Relaxed structures from a DFT study of EtSH adsorbed on amorphous InGaZnO4 with 6.9 OH per nm²

They can include metastable forms and reference structures, such as a clean host or a free molecule. Learned potentials proposed many of the starting structures, and made any amorphous part.

A slab (C2Ga12H20In12O55SZn12), relaxed in r2SCAN+rVV10 with the first 49 atoms held:
114
Lattice="10.829 0 0 0.3179 10.7511 0 0 0 33" pbc="T T F"
H 6.159 1.301 5.038
H 9.985 6.903 5
O 6.706 1.677 5.732
H 1.831 8.44 5.737
O 10.09 6.826 5.95
H 6.772 5.285 6.134
O 8.868 9.608 6.05
O 2.513 8.651 6.381
H 3.297 10.146 6.561
Zn 3.717 7.121 6.902
Zn 6.086 3.032 7.03
O 6.423 4.947 6.963
O 2.601 5.678 7.016
In 7.698 0.346 7.124
Zn 0.766 6.134 7.088
Ga 9.493 8.29 7.071
O 3.888 10.652 7.162
O 5.386 7.717 7.442
O 4.489 2.702 8.114
O 0.259 7.92 8.051
O 1.716 3.176 8.243
Zn 1.709 9.127 8.236
Ga 4.83 9.322 8.173
O 7.258 2.042 8.269
In 2.622 1.39 8.402
H 9.552 5.044 8.396
O 10.501 5.272 8.447
O 8.415 7.617 8.45
O 6.345 10.305 8.376
In 3.377 4.463 8.578
In 6.727 6.307 8.645
O 9.246 10.389 8.787
O 0.994 0.127 8.881
O 3.435 8.629 9.243
In 5.629 1.426 9.6
O 8.09 4.944 9.619
O 4.987 5.459 9.582
Ga 10.218 0.599 9.681
O 9.913 2.411 9.734
Zn 8.079 2.971 9.749
In 10.23 7.105 9.838
In 7.68 9.351 9.783
In 0.573 3.853 9.89
O 3.678 0.929 10.12
O 2.184 5.177 10.183
Zn 4.381 7.154 10.381
O 6.287 7.765 10.385
O 6.467 2.804 10.964
Zn 2.419 8.977 10.968
O 0.573 8.492 10.887
O 6.597 0.083 10.974
O 1.537 2.355 11.104
O 10.383 5.514 11.209
Zn 5.683 4.584 11.295
O 8.78 8.322 11.431
O 9.968 0.339 11.522
Ga 8.672 4.927 11.476
Ga 2.901 1.193 11.858
O 3.312 7.323 11.909
Ga 7.135 7.543 12.073
Ga 10.288 9.334 12.082
O 7.182 5.72 12.215
O 8.881 3.259 12.291
In 2.31 5.437 12.267
O 3.064 10.102 12.321
In 10.75 2.187 12.43
In 6.582 1.304 12.579
O 4.253 4.609 12.645
O 4.46 1.634 12.866
Zn 4.136 8.621 13.133
O 6.039 8.503 13.189
O 1.648 1.34 13.43
O 0.997 4.086 13.512
Ga 4.713 3.23 13.736
O 1.321 6.634 13.803
O 10.849 9.63 13.819
O 6.58 2.979 13.958
O 7.486 0.087 14.055
Ga 8.423 3.321 14.171
Zn 1.937 10.297 14.155
H 1.88 7.298 14.261
O 8.432 7.964 14.41
O 9.867 2.116 14.479
O 9.163 4.981 14.467
Ga 7.083 9.223 14.535
Zn 9.294 0.319 14.722
Ga 0.234 5.378 14.717
O 2.95 8.687 14.727
In 1.482 2.557 15.067
Zn 10.336 8.43 15.234
O 3.612 3.189 15.26
Ga 8.514 6.424 15.421
H 3.412 8.769 15.568
H 3.606 4.019 15.752
O 1.472 0.668 16.003
O 10.319 6.687 15.953
O 6.184 9.077 16.111
O 1.033 4.322 16.151
O 10 10.05 16.357
H 0.703 0.393 16.52
O 7.107 6.133 16.505
H 6.901 4.152 16.583
H 6.619 6.962 16.621
H 6.048 9.918 16.554
S 7.593 2.989 16.67
H 0.636 4.417 17.02
H 9.309 9.963 17.019
H 10.275 2.091 17.314
H 9.341 4.463 17.404
C 8.833 3.609 17.857
C 9.795 2.491 18.209
H 9.277 1.666 18.701
H 8.296 3.969 18.735
H 10.572 2.849 18.888

A slab (C2Ga12H20In12O55SZn12), relaxed in r2SCAN+rVV10 with the first 49 atoms held:
114
Lattice="10.829 0 0 0.3179 10.7511 0 0 0 33" pbc="T T F"
H 6.159 1.301 5.038
H 9.985 6.903 5
O 6.706 1.677 5.732
H 1.831 8.44 5.737
O 10.09 6.826 5.95
H 6.772 5.285 6.134
O 8.868 9.608 6.05
O 2.513 8.651 6.381
H 3.297 10.146 6.561
Zn 3.717 7.121 6.902
Zn 6.086 3.032 7.03
O 6.423 4.947 6.963
O 2.601 5.678 7.016
In 7.698 0.346 7.124
Zn 0.766 6.134 7.088
Ga 9.493 8.29 7.071
O 3.888 10.652 7.162
O 5.386 7.717 7.442
O 4.489 2.702 8.114
O 0.259 7.92 8.051
O 1.716 3.176 8.243
Zn 1.709 9.127 8.236
Ga 4.83 9.322 8.173
O 7.258 2.042 8.269
In 2.622 1.39 8.402
H 9.552 5.044 8.396
O 10.501 5.272 8.447
O 8.415 7.617 8.45
O 6.345 10.305 8.376
In 3.377 4.463 8.578
In 6.727 6.307 8.645
O 9.246 10.389 8.787
O 0.994 0.127 8.881
O 3.435 8.629 9.243
In 5.629 1.426 9.6
O 8.09 4.944 9.619
O 4.987 5.459 9.582
Ga 10.218 0.599 9.681
O 9.913 2.411 9.734
Zn 8.079 2.971 9.749
In 10.23 7.105 9.838
In 7.68 9.351 9.783
In 0.573 3.853 9.89
O 3.678 0.929 10.12
O 2.184 5.177 10.183
Zn 4.381 7.154 10.381
O 6.287 7.765 10.385
O 6.467 2.804 10.964
Zn 2.419 8.977 10.968
O 0.575 8.487 10.889
O 6.6 0.085 10.975
O 1.54 2.352 11.102
O 10.384 5.513 11.207
Zn 5.684 4.586 11.289
O 8.779 8.319 11.43
O 9.968 0.334 11.521
Ga 8.674 4.931 11.48
Ga 2.903 1.195 11.862
O 3.308 7.323 11.906
Ga 7.132 7.544 12.075
Ga 10.287 9.329 12.079
O 7.175 5.719 12.207
O 8.868 3.244 12.26
In 2.314 5.435 12.267
O 3.058 10.106 12.322
In 10.748 2.185 12.418
In 6.578 1.308 12.579
O 4.262 4.614 12.648
O 4.46 1.644 12.883
Zn 4.122 8.619 13.136
O 6.023 8.507 13.173
O 1.642 1.341 13.435
O 0.996 4.085 13.498
Ga 4.721 3.245 13.748
O 1.336 6.622 13.813
O 10.835 9.626 13.822
O 6.587 2.966 14.002
O 7.448 0.089 14.074
Ga 8.42 3.335 14.139
Zn 1.924 10.3 14.161
O 9.155 5.012 14.345
H 1.879 7.299 14.271
O 8.404 7.967 14.401
O 9.847 2.109 14.453
Ga 7.051 9.214 14.536
Zn 9.275 0.307 14.692
Ga 0.211 5.379 14.694
O 2.939 8.694 14.73
In 1.458 2.566 15.065
Zn 10.295 8.427 15.233
O 3.59 3.234 15.261
Ga 8.481 6.395 15.377
H 3.407 8.768 15.568
H 3.561 4.088 15.707
O 10.278 6.676 15.922
O 1.46 0.682 16.008
H 6.099 1.368 16.011
O 6.128 9.042 16.096
O 0.926 4.295 16.154
O 7.045 6.021 16.382
O 9.94 10.053 16.353
H 5.954 9.878 16.535
H 0.705 0.427 16.555
H 6.562 6.842 16.551
H 5.977 3.774 16.795
S 8.237 3.205 16.853
H 8.61 1.916 16.972
H 0.415 4.355 16.968
H 9.233 9.921 16.991
C 5.958 1.613 17.066
H 4.89 1.57 17.292
C 6.494 2.999 17.36
H 6.472 0.866 17.678
H 6.429 3.25 18.418

A slab (C2Ga12H20In12O55SZn12), relaxed in r2SCAN+rVV10 with the first 49 atoms held:
114
Lattice="10.829 0 0 0.3179 10.7511 0 0 0 33" pbc="T T F"
H 6.159 1.301 5.038
H 9.985 6.903 5
O 6.706 1.677 5.732
H 1.831 8.44 5.737
O 10.09 6.826 5.95
H 6.772 5.285 6.134
O 8.868 9.608 6.05
O 2.513 8.651 6.381
H 3.297 10.146 6.561
Zn 3.717 7.121 6.902
Zn 6.086 3.032 7.03
O 6.423 4.947 6.963
O 2.601 5.678 7.016
In 7.698 0.346 7.124
Zn 0.766 6.134 7.088
Ga 9.493 8.29 7.071
O 3.888 10.652 7.162
O 5.386 7.717 7.442
O 4.489 2.702 8.114
O 0.259 7.92 8.051
O 1.716 3.176 8.243
Zn 1.709 9.127 8.236
Ga 4.83 9.322 8.173
O 7.258 2.042 8.269
In 2.622 1.39 8.402
H 9.552 5.044 8.396
O 10.501 5.272 8.447
O 8.415 7.617 8.45
O 6.345 10.305 8.376
In 3.377 4.463 8.578
In 6.727 6.307 8.645
O 9.246 10.389 8.787
O 0.994 0.127 8.881
O 3.435 8.629 9.243
In 5.629 1.426 9.6
O 8.09 4.944 9.619
O 4.987 5.459 9.582
Ga 10.218 0.599 9.681
O 9.913 2.411 9.734
Zn 8.079 2.971 9.749
In 10.23 7.105 9.838
In 7.68 9.351 9.783
In 0.573 3.853 9.89
O 3.678 0.929 10.12
O 2.184 5.177 10.183
Zn 4.381 7.154 10.381
O 6.287 7.765 10.385
O 6.467 2.804 10.964
Zn 2.419 8.977 10.968
O 0.577 8.488 10.886
O 6.593 0.082 10.974
O 1.541 2.352 11.101
O 10.382 5.515 11.209
Zn 5.683 4.587 11.292
O 8.781 8.323 11.414
O 9.966 0.336 11.518
Ga 8.67 4.932 11.475
Ga 2.905 1.197 11.862
O 3.309 7.321 11.909
Ga 7.141 7.548 12.089
Ga 10.284 9.331 12.069
O 7.176 5.721 12.21
O 8.87 3.25 12.264
In 2.315 5.429 12.27
O 3.06 10.105 12.322
In 10.748 2.183 12.415
In 6.578 1.308 12.574
O 4.262 4.606 12.651
O 4.462 1.639 12.882
Zn 4.125 8.62 13.13
O 6.024 8.517 13.193
O 1.648 1.343 13.434
O 0.984 4.079 13.497
Ga 4.719 3.237 13.755
O 1.343 6.606 13.824
O 10.846 9.625 13.806
O 7.478 0.091 14.046
O 6.587 2.954 14.006
Ga 8.417 3.309 14.14
Zn 1.92 10.299 14.147
H 1.886 7.29 14.271
O 8.423 7.924 14.285
O 9.848 2.093 14.441
O 9.145 4.973 14.41
Ga 7.113 9.21 14.515
Zn 9.291 0.303 14.72
Ga 0.215 5.361 14.708
O 2.93 8.688 14.725
In 1.444 2.556 15.069
Zn 10.33 8.405 15.187
O 3.574 3.219 15.253
Ga 8.483 6.415 15.354
H 3.339 8.741 15.594
H 3.575 4.052 15.738
O 10.279 6.679 15.909
O 1.426 0.662 15.996
H 6.076 1.426 16.061
O 0.918 4.276 16.173
O 6.443 9.057 16.202
O 9.876 9.98 16.338
O 7.062 6.137 16.416
H 6.069 9.875 16.54
H 0.695 0.417 16.578
H 6.644 6.99 16.61
S 8.344 3.264 16.901
H 0.33 4.263 16.937
H 9.101 9.793 16.878
C 6.01 1.719 17.11
H 7.473 4.288 17.086
H 5.411 2.628 17.16
H 8.02 1.047 17.585
H 5.478 0.949 17.678
C 7.389 1.931 17.7
H 7.344 2.165 18.765

A slab (C2Ga12H20In12O55SZn12), relaxed in r2SCAN+rVV10 with the first 49 atoms held:
114
Lattice="10.829 0 0 0.3179 10.7511 0 0 0 33" pbc="T T F"
H 6.159 1.301 5.038
H 9.985 6.903 5
O 6.706 1.677 5.732
H 1.831 8.44 5.737
O 10.09 6.826 5.95
H 6.772 5.285 6.134
O 8.868 9.608 6.05
O 2.513 8.651 6.381
H 3.297 10.146 6.561
Zn 3.717 7.121 6.902
Zn 6.086 3.032 7.03
O 6.423 4.947 6.963
O 2.601 5.678 7.016
In 7.698 0.346 7.124
Zn 0.766 6.134 7.088
Ga 9.493 8.29 7.071
O 3.888 10.652 7.162
O 5.386 7.717 7.442
O 4.489 2.702 8.114
O 0.259 7.92 8.051
O 1.716 3.176 8.243
Zn 1.709 9.127 8.236
Ga 4.83 9.322 8.173
O 7.258 2.042 8.269
In 2.622 1.39 8.402
H 9.552 5.044 8.396
O 10.501 5.272 8.447
O 8.415 7.617 8.45
O 6.345 10.305 8.376
In 3.377 4.463 8.578
In 6.727 6.307 8.645
O 9.246 10.389 8.787
O 0.994 0.127 8.881
O 3.435 8.629 9.243
In 5.629 1.426 9.6
O 8.09 4.944 9.619
O 4.987 5.459 9.582
Ga 10.218 0.599 9.681
O 9.913 2.411 9.734
Zn 8.079 2.971 9.749
In 10.23 7.105 9.838
In 7.68 9.351 9.783
In 0.573 3.853 9.89
O 3.678 0.929 10.12
O 2.184 5.177 10.183
Zn 4.381 7.154 10.381
O 6.287 7.765 10.385
O 6.467 2.804 10.964
Zn 2.419 8.977 10.968
O 0.566 8.504 10.88
O 6.59 0.076 10.971
O 1.535 2.359 11.122
O 10.402 5.541 11.214
Zn 5.672 4.575 11.287
Ga 8.678 4.984 11.432
O 8.768 8.324 11.438
O 9.966 0.346 11.523
Ga 2.892 1.194 11.862
O 3.294 7.317 11.903
Ga 7.121 7.549 12.09
Ga 10.28 9.339 12.076
O 8.913 3.303 12.182
O 7.183 5.719 12.215
In 2.295 5.432 12.28
O 3.035 10.11 12.329
In 10.761 2.178 12.461
In 6.526 1.257 12.594
O 4.248 4.602 12.641
O 4.45 1.656 12.858
Zn 4.086 8.611 13.149
O 5.989 8.492 13.184
O 1.642 1.348 13.468
O 0.98 4.06 13.543
Ga 4.721 3.249 13.754
O 1.293 6.595 13.824
O 10.803 9.629 13.824
O 6.591 2.943 14.011
Ga 8.393 3.345 13.978
O 7.386 0.049 14.094
Zn 1.886 10.307 14.188
H 1.839 7.272 14.278
O 9.707 2.09 14.418
O 8.363 7.909 14.401
O 9.107 4.918 14.539
Ga 7.018 9.169 14.562
Zn 9.208 0.296 14.729
O 2.893 8.688 14.73
Ga 0.198 5.339 14.756
In 1.572 2.579 15.113
Zn 10.281 8.407 15.212
O 3.642 3.181 15.262
Ga 8.465 6.388 15.454
H 3.341 8.734 15.581
O 10.273 6.675 15.938
O 1.434 0.682 16.021
H 4.117 3.254 16.124
O 6.128 9 16.139
H 6.656 1.943 16.23
O 0.886 4.246 16.196
O 9.919 10.015 16.345
O 7.062 6.093 16.532
H 0.672 0.45 16.568
H 5.96 9.835 16.582
H 6.576 6.922 16.66
H 8.442 3.55 16.997
H 0.415 4.283 17.032
H 9.244 9.908 17.021
H 6.146 4.504 17.207
H 8.929 1.873 17.281
C 6.791 2.184 17.286
C 8.21 2.646 17.568
S 5.54 3.425 17.778
H 6.547 1.297 17.876
H 8.345 2.878 18.625
